Relaxed structures from a DFT study of gaseous AsEt; name: ethylarsenic

They can include metastable forms and fragments. An ion may have rearranged or come apart. Learned potentials proposed many of the starting structures.

The neutral form of AsEt (1 As, 2 C and 5 H atoms, triplet), relaxed in ωB97X-D3(BJ):
8
pbc="F F F"
As 0.514 -0.52 2.143
C -0.64 0.293 -0.409
C 0.648 -0.263 0.201
H -1.483 -0.38 -0.232
H -0.895 1.263 0.025
H -0.537 0.425 -1.491
H 1.489 0.41 0.01
H 0.904 -1.228 -0.247

The cation of AsEt (1 As, 2 C and 5 H atoms, charge +1, doublet), relaxed in ωB97X-D3(BJ):
8
pbc="F F F"
As -0.358 1.977 -0.99
C 0.581 -0.412 0.469
C -0.488 0.195 -0.444
H 0.187 -1.319 0.928
H 0.88 0.276 1.26
H 1.46 -0.681 -0.117
H -1.428 0.424 0.144
H -0.834 -0.46 -1.25

The anion of AsEt (1 As, 2 C and 5 H atoms, charge -1, doublet), relaxed in ωB97X-D3(BJ):
8
pbc="F F F"
As 0.561 -0.562 2.186
C -0.641 0.295 -0.422
C 0.638 -0.258 0.207
H -1.48 -0.384 -0.237
H -0.907 1.253 0.037
H -0.551 0.446 -1.511
H 1.476 0.422 0.007
H 0.904 -1.211 -0.267
